Relaxed point defects in ZnSnGa2N4 (I-42m)

Each is one defect in a periodic cell, named by the atoms that it adds and removes. Nearby atoms may have rearranged, and its site needn't be the most stable one. Unless it was free, the lattice is the bulk crystal's, which may come from another functional.

One N vacancy (Ga20N39Sn10Zn10, charge +1), loosely relaxed in r2SCAN:
79
Lattice="-9.2152 4.6076 0 -4.6076 -9.2152 0 4.6076 0 9.3247" pbc="T T T"
Sn -11.685 -2.457 0.129
N -10.327 -5.783 1.21
N -5.768 -5.71 1.216
N -8.083 -3.459 1.227
N -3.458 -3.453 1.236
N -10.411 -1.185 1.219
N -5.743 -1.136 1.234
N -1.103 -1.111 1.221
N -8.088 1.119 1.232
N -3.453 1.136 1.229
Ga -6.931 -4.569 2.332
Ga -2.29 -4.602 2.311
Ga -9.225 -2.289 2.306
Ga -4.599 -2.292 2.324
Ga -6.911 -0.009 2.329
Ga -2.296 0.001 2.32
Ga -9.211 2.291 2.317
Ga -4.581 2.274 2.34
Ga -4.699 -6.773 2.393
Ga -11.371 -4.736 2.417
N -8.046 -5.765 3.417
N -3.44 -5.758 3.424
N -10.375 -3.446 3.421
N -5.766 -3.431 3.417
N -1.161 -3.436 3.417
N -8.063 -1.166 3.414
N -3.429 -1.153 3.417
N -5.77 1.161 3.423
N -1.129 1.174 3.391
N -8.048 3.456 3.401
Zn -6.909 -6.896 4.667
Zn -2.299 -6.904 4.669
Sn -9.192 -4.609 4.68
Sn -4.612 -4.576 4.676
Zn -6.91 -2.29 4.657
Zn -2.305 -2.302 4.668
Sn -9.21 0.005 4.659
Sn -4.607 -0.009 4.665
Sn 0.013 0.009 4.663
Zn -6.899 2.28 4.683
N -3.436 -8.044 5.897
N -5.768 -5.764 5.897
N -1.163 -5.765 5.895
N 1.169 -3.455 5.911
N -8.046 -3.433 5.901
N -3.458 -3.429 5.918
N -5.775 -1.163 5.903
N -1.151 -1.16 5.888
N -3.43 1.166 5.886
N -5.767 3.445 5.9
Ga -4.608 -6.906 6.99
Ga -6.9 -4.593 6.998
Ga -2.301 -4.597 6.987
Ga -9.2 -2.279 6.993
Ga -4.644 -2.293 7.031
Ga 0.007 -2.305 6.99
Ga -6.911 -0.029 7.024
Ga -2.301 -0.009 6.987
Ga 2.3 0 6.985
Ga -4.607 2.287 6.983
N -1.137 -8.057 8.081
N -3.467 -5.74 8.074
N -5.789 -3.456 8.122
N -1.14 -3.458 8.08
N -8.067 -1.167 8.12
N -3.468 -1.134 8.084
N 1.148 -1.135 8.082
N -5.742 1.141 8.086
N -1.135 1.137 8.076
N -3.456 3.466 8.083
Zn -4.663 4.555 9.219
Sn -2.315 -6.899 9.313
Zn -4.606 -4.59 9.3
Zn 0.018 -4.589 9.301
Sn -2.302 -2.295 9.319
Sn 2.309 -2.303 9.316
Zn -4.649 -0.043 9.323
Zn 0.004 -0.004 9.317
Sn -2.312 2.27 9.315

One N vacancy (Ga20N39Sn10Zn10, charge +2, atomic moments summing to 0.6 μB), loosely relaxed in r2SCAN:
79
Lattice="-9.2152 4.6076 0 -4.6076 -9.2152 0 4.6076 0 9.3247" pbc="T T T"
Sn -11.569 -2.344 0.008
N -10.323 -5.785 1.211
N -5.771 -5.705 1.207
N -8.087 -3.451 1.222
N -3.463 -3.46 1.234
N -10.399 -1.174 1.237
N -5.74 -1.134 1.232
N -1.105 -1.12 1.216
N -8.084 1.115 1.231
N -3.448 1.131 1.223
Ga -6.94 -4.551 2.33
Ga -2.306 -4.588 2.321
Ga -9.21 -2.3 2.321
Ga -4.601 -2.291 2.32
Ga -6.904 -0.012 2.33
Ga -2.302 -0.009 2.307
Ga -9.213 2.282 2.305
Ga -4.56 2.263 2.339
Ga -4.801 -6.694 2.488
Ga -11.299 -4.824 2.503
N -8.039 -5.763 3.419
N -3.445 -5.759 3.427
N -10.375 -3.451 3.425
N -5.765 -3.433 3.415
N -1.162 -3.435 3.407
N -8.059 -1.166 3.414
N -3.428 -1.156 3.41
N -5.766 1.166 3.42
N -1.142 1.159 3.395
N -8.059 3.449 3.402
Sn -9.214 0.007 4.648
Zn -6.917 -6.898 4.682
Zn -2.301 -6.903 4.673
Sn -9.176 -4.608 4.697
Sn -4.605 -4.554 4.692
Zn -6.904 -2.286 4.652
Zn -2.291 -2.29 4.653
Sn -4.601 -0.011 4.655
Sn 0.016 0.013 4.667
Zn -6.894 2.274 4.688
N -3.435 -8.041 5.894
N -5.761 -5.765 5.89
N -1.163 -5.763 5.885
N -8.032 -3.428 5.907
N -3.43 -3.421 5.909
N 1.162 -3.447 5.898
N -5.767 -1.165 5.901
N -1.15 -1.156 5.883
N -3.432 1.158 5.888
N -5.763 3.442 5.902
Ga -4.602 -6.903 6.989
Ga -6.891 -4.6 6.985
Ga -2.291 -4.595 6.986
Ga -9.21 -2.279 6.97
Ga -4.601 -2.283 7
Ga 0.004 -2.3 6.985
Ga -6.897 -0.003 6.985
Ga -2.292 -0.005 6.985
Ga 2.294 0 6.976
Ga -4.603 2.276 6.977
N -1.136 -8.047 8.073
N -3.463 -5.734 8.069
N -5.754 -3.464 8.095
N -1.135 -3.454 8.077
N -8.078 -1.14 8.087
N -3.463 -1.129 8.084
N 1.149 -1.134 8.075
N -5.744 1.135 8.087
N -1.129 1.142 8.073
N -3.441 3.461 8.075
Zn -4.739 4.475 9.136
Sn -2.322 -6.9 9.307
Zn -4.591 -4.595 9.302
Zn 0.01 -4.58 9.297
Sn -2.294 -2.292 9.315
Sn 2.295 -2.31 9.31
Zn -4.622 -0.027 9.308
Zn 0.004 -0.006 9.31
Sn -2.305 2.264 9.315
